Relaxed point defects in Dy2B4O9 (P-1)

Each is one defect in a periodic cell, named by the atoms that it adds and removes. Nearby atoms may have rearranged, and its site needn't be the most stable one. Unless it was free, the lattice is the bulk crystal's, which may come from another functional.

One B vacancy (B63Dy32O144, charge -3), relaxed in r2SCAN:
239
Lattice="3.6938 -10.6235 -7.159 -11.3344 1.868 -7.1414 1.8603 3.7254 -14.3268" pbc="T T T"
Dy -5.531 -4.918 -26.608
O -3.552 -5.477 -25.911
O -5.13 -3.372 -24.821
O -0.865 -4.939 -24.661
Dy -3.089 -4.282 -24.184
B -6.12 -3.995 -23.985
O -7.026 -3.079 -23.254
O -5.268 -4.866 -22.985
O 0.902 -4.848 -22.989
O -6.645 1.386 -22.987
B -4.61 -1.191 -22.83
O -3.651 -2.131 -22.486
O -5.893 -1.247 -22.358
B -6.602 -2.492 -21.991
B -0.453 -2.492 -22.006
B -7.956 3.771 -21.992
O -2.805 -4.152 -21.785
O -0.851 -5.542 -21.618
B -5.72 -4.77 -21.612
B 0.424 -4.765 -21.611
B -7.109 1.477 -21.6
B -2.938 -2.782 -21.361
O -7.787 -1.987 -21.299
O -1.651 -2.008 -21.33
O -9.192 4.215 -21.294
O -5.846 -3.391 -21.181
O 0.295 -3.387 -21.187
O -7.233 2.843 -21.166
B -2.063 -5.04 -20.968
O -2.767 -6.309 -20.605
O 3.335 -6.314 -20.644
O -4.149 -0.071 -20.594
O -6.391 0.822 -20.465
O -4.999 -5.386 -20.439
O 1.128 -5.379 -20.436
B -4.039 -6.339 -20.109
B 2.093 -6.343 -20.12
B -5.423 -0.099 -20.109
O -3.405 -2.69 -19.969
O -1.679 -4.471 -19.678
O 4.419 -4.464 -19.695
O -3.052 1.758 -19.663
Dy -0.654 -6.863 -19.42
Dy -6.806 -6.844 -19.396
Dy -8.173 -0.569 -19.407
Dy -2.046 -0.617 -19.432
O 1.695 -7.229 -19.158
O 0.323 -0.98 -19.154
O -4.418 -7.216 -19.135
O -5.803 -0.972 -19.131
B -2.559 -3.526 -18.984
B 3.573 -3.522 -18.995
B -3.935 2.719 -18.971
Dy -5.596 -3.331 -18.903
Dy 0.538 -3.335 -18.915
Dy -6.986 3.04 -18.874
O -7.756 -2.592 -18.269
O -1.625 -2.613 -18.29
O -9.192 3.552 -18.269
O -3.554 -4.069 -18.063
O 2.569 -4.06 -18.07
O -4.932 2.182 -18.043
O 0.121 -5.305 -17.76
O -6.047 -5.316 -17.73
O -7.426 0.92 -17.709
O -1.286 0.914 -17.729
O 4.331 -6.777 -17.555
O -1.791 -6.772 -17.511
O 2.906 -0.555 -17.527
O -3.218 -0.548 -17.518
Dy -4.013 -6.113 -16.89
Dy 2.178 -6.06 -16.902
Dy -5.385 0.201 -16.875
Dy 0.776 0.203 -16.882
B -7.039 -5.865 -16.785
B -0.863 -5.854 -16.824
B -8.417 0.388 -16.787
B -2.287 0.358 -16.823
O -5.161 -2.165 -16.657
O 0.965 -2.174 -16.646
O -6.457 4.067 -16.465
Dy -2.806 -2.559 -16.372
Dy 3.349 -2.544 -16.387
Dy -4.157 3.713 -16.37
O -7.944 -4.894 -16.142
O -1.745 -4.904 -16.135
O -9.295 1.327 -16.079
O -3.172 1.297 -16.12
O -6.203 -6.67 -15.801
O 0.021 -6.638 -15.836
O -1.445 -0.488 -15.835
O -7.571 -0.447 -15.796
B -5.565 -3.045 -15.693
B 0.588 -3.049 -15.673
B -0.797 3.173 -15.673
B -6.902 3.163 -15.578
O -4.614 -3.997 -15.349
O 1.55 -4.001 -15.341
O -6.004 2.137 -15.3
O 0.157 2.217 -15.344
O -0.684 -3.079 -15.177
O -6.847 -3.046 -15.229
O -2.075 3.127 -15.181
O -8.194 3.146 -15.126
B -7.564 -4.304 -14.867
B -1.393 -4.342 -14.844
B -8.91 1.897 -14.791
B -2.784 1.872 -14.839
O -3.733 -6.006 -14.685
O 2.393 -6.001 -14.604
O -5.113 0.198 -14.585
O 0.992 0.208 -14.626
O -1.723 -7.351 -14.528
O 4.331 -7.408 -14.46
B -0.495 -6.593 -14.466
O -3.182 -1.192 -14.453
O 2.943 -1.176 -14.481
B -1.91 -0.411 -14.455
B -8.038 -0.373 -14.412
B -6.67 -6.579 -14.341
B -3.88 -4.662 -14.21
B 2.268 -4.622 -14.179
O -2.608 -3.856 -14.2
B -5.257 1.574 -14.156
B 0.869 1.592 -14.166
O -3.982 2.366 -14.162
O -6.831 -5.149 -14.053
O -10.114 2.394 -14.129
O -3.662 -8.355 -13.999
O -0.665 -5.225 -13.998
O -8.177 0.994 -13.962
O -2.047 0.964 -14.027
B -3.093 -7.052 -13.945
B 3.135 -6.903 -13.793
B -4.376 -0.695 -13.77
B 1.735 -0.69 -13.815
O 1.03 -1.961 -13.482
O 2.422 -8.158 -13.438
O -5.088 -1.95 -13.427
O 0.218 -7.205 -13.282
O -7.314 -1.01 -13.269
O -1.19 -1.027 -13.292
O -6.063 -7.069 -13.18
B 1.144 -8.185 -12.95
B -0.23 -1.98 -12.965
B -6.359 -1.963 -12.925
O -4.339 -4.607 -12.835
O 1.796 -4.543 -12.8
O 0.364 1.612 -12.811
O -5.719 1.671 -12.777
O -2.838 -6.609 -12.553
O 3.527 -6.324 -12.513
O -3.99 -0.115 -12.491
O 2.103 -0.148 -12.525
Dy -1.709 -8.713 -12.333
Dy -2.977 -2.543 -12.271
Dy -9.099 -2.485 -12.247
O 0.748 -9.079 -12.008
O -0.607 -2.857 -11.991
O -6.745 -2.839 -11.965
B -3.537 -5.512 -11.865
B 2.653 -5.377 -11.813
Dy -6.515 -5.282 -11.817
B -4.867 0.839 -11.791
B 1.226 0.812 -11.826
Dy -1.777 1.03 -11.755
Dy -0.355 -5.214 -11.749
Dy -7.923 1.059 -11.637
O -2.529 -4.606 -11.229
O -8.697 -4.466 -11.122
O -10.077 1.787 -11.102
O -3.941 1.751 -11.106
O -4.506 -5.907 -10.862
O 1.656 -5.927 -10.898
O -5.873 0.29 -10.881
O 0.225 0.253 -10.897
O -0.829 -7.185 -10.592
O -8.364 -0.958 -10.568
O -2.212 -0.97 -10.576
O -4.118 -2.45 -10.353
O 3.361 -8.65 -10.349
O 1.978 -2.395 -10.338
Dy 1.214 -7.943 -9.722
B -1.815 -7.736 -9.665
Dy -6.332 -1.672 -9.679
Dy -0.182 -1.673 -9.712
B -3.207 -1.519 -9.661
B -9.36 -1.492 -9.642
O 0.019 -4.039 -9.498
O -1.326 2.204 -9.488
O -6.08 -4 -9.423
O -7.436 2.279 -9.351
Dy -3.735 -4.453 -9.242
Dy 2.398 -4.388 -9.216
Dy -5.17 1.836 -9.185
Dy 1.041 1.861 -9.245
O -2.673 -6.779 -8.964
O -4.085 -0.576 -8.964
O -10.245 -0.576 -8.94
O -2.351 -2.343 -8.664
B -0.363 -4.921 -8.531
B -1.72 1.319 -8.527
O 0.583 -5.882 -8.21
O -6.929 0.313 -8.156
O -0.763 0.369 -8.182
B -7.771 1.579 -8.074
O -1.62 -4.939 -8.01
O -9.18 1.281 -8.025
O -2.99 1.279 -8.043
B -3.7 0.02 -7.689
O 1.435 -7.859 -7.452
O -6.041 -1.651 -7.43
O 0.068 -1.622 -7.434
O 3.361 -9.245 -7.342
O -4.098 -3.044 -7.292
O 2.013 -3.008 -7.296
B -2.83 -2.261 -7.289
O 2.563 -5.67 -7.057
B 1.308 -6.486 -7.036
B -6.193 -0.256 -7.041
B -0.055 -0.242 -7.009
O -4.89 0.521 -7.022
O -2.956 -0.88 -6.866
B 2.184 -8.789 -6.638
B -5.297 -2.539 -6.621
B 0.816 -2.519 -6.618
O 0.115 -3.785 -6.286
O -2.109 -2.867 -6.117
B -1.153 -3.821 -5.789
O 0.849 -6.395 -5.653
O -6.627 -0.173 -5.633
O -0.533 -0.156 -5.632
O 1.192 -1.951 -5.335
B 0.32 -0.998 -4.637
Dy -2.722 -0.8 -4.579
O -4.86 -0.098 -3.96
O -0.674 -1.545 -3.729
O -2.294 0.332 -2.317
Dy 0.161 0.003 -1.983
